Relaxed structures: Fd-3m Ag2MoO4(110) on P42/mnm SnO2(100)

1 cell of Ag2MoO4(110) on 4 of SnO2(100), with [1-10] along [001]; the film is strained by +2.9% and −1.9% in the plane and −0.1% along its normal. The learned potential PET-MAD placed the film on the substrate, for up to three pairs of terminations. DFT then relaxed up to 6 Å on each side of the interface, with the rest of the substrate held and the rest of the film rigid, and the same atoms of each slab alone.

The strained slab of Fd-3m Ag2MoO4(110) alone (24 Ag, 12 Mo and 48 O atoms), relaxed in r2SCAN+rVV10:
84
Lattice="6.4097 0 0 0 9.5039 0 0 0 33.6" pbc="T T F"
O 4.325 1.046 7.157
O 0.741 9.452 7.169
Ag 1.315 1.988 7.464
O 2.89 3.404 7.928
Mo 4.211 2.214 8.385
O 5.821 3.087 8.487
Ag 2.523 5.427 8.64
Ag 5.636 5.292 8.693
O 5.688 7.468 8.658
Mo 0.695 8.553 8.665
O 2.183 7.578 8.814
O 3.845 1.361 9.891
O 0.592 0.172 10.062
Ag 0.881 2.703 10.293
Ag 3.988 7.664 10.293
O 4.038 4.78 10.481
O 0.891 5.199 10.503
Ag 2.45 0.314 11.735
Ag 5.459 0.288 11.837
O 5.737 7.259 11.828
O 2.498 2.789 11.946
Mo 3.991 3.778 11.93
Mo 0.808 6.267 11.909
O 2.228 7.351 11.914
O 5.44 2.752 11.974
O 0.789 5.232 13.348
O 3.992 4.84 13.356
Ag 0.79 2.664 13.509
Ag 3.995 7.419 13.51
O 0.789 0.102 13.675
O 3.993 0.485 13.669
Mo 3.993 1.481 15.143
O 2.528 2.489 15.144
O 5.461 2.485 15.145
Ag 2.392 5.044 15.143
Ag 5.595 5.038 15.143
O 2.255 7.596 15.139
O 5.736 7.591 15.138
Mo 0.789 8.602 15.142
O 0.787 0.088 16.619
O 3.994 0.48 16.611
Ag 0.79 2.667 16.774
Ag 3.995 7.416 16.773
O 3.993 4.854 16.938
O 0.788 5.237 16.933
Ag 2.39 0.286 18.406
Ag 5.597 0.292 18.406
O 2.531 2.839 18.401
O 5.46 2.844 18.403
Mo 3.994 3.85 18.405
Mo 0.788 6.233 18.406
O 2.256 7.237 18.408
O 5.733 7.241 18.408
O 3.992 4.84 19.883
O 0.789 5.232 19.875
Ag 0.79 2.664 20.036
Ag 3.995 7.419 20.037
O 0.789 0.102 20.201
O 3.993 0.485 20.196
Mo 3.997 1.506 21.643
O 2.258 7.504 21.603
O 5.732 7.505 21.605
Mo 0.79 8.521 21.613
O 2.55 2.548 21.692
O 5.45 2.54 21.693
Ag 2.318 5.049 21.747
Ag 5.658 5.051 21.745
O 3.996 0.414 23.033
O 0.792 9.499 23.067
Ag 0.784 3.157 23.305
Ag 3.988 7.445 23.29
O 3.995 4.939 23.538
O 0.795 5.945 23.669
O 2.531 2.743 24.821
O 5.444 2.738 24.82
Ag 2.343 0.59 24.863
Ag 5.644 0.587 24.858
Mo 3.99 3.767 24.905
Mo 0.789 6.906 25.158
O 5.704 7.949 25.275
O 2.281 7.954 25.282
Ag 3.987 6.748 26.13
O 3.995 4.617 26.426
O 0.788 5.813 26.458
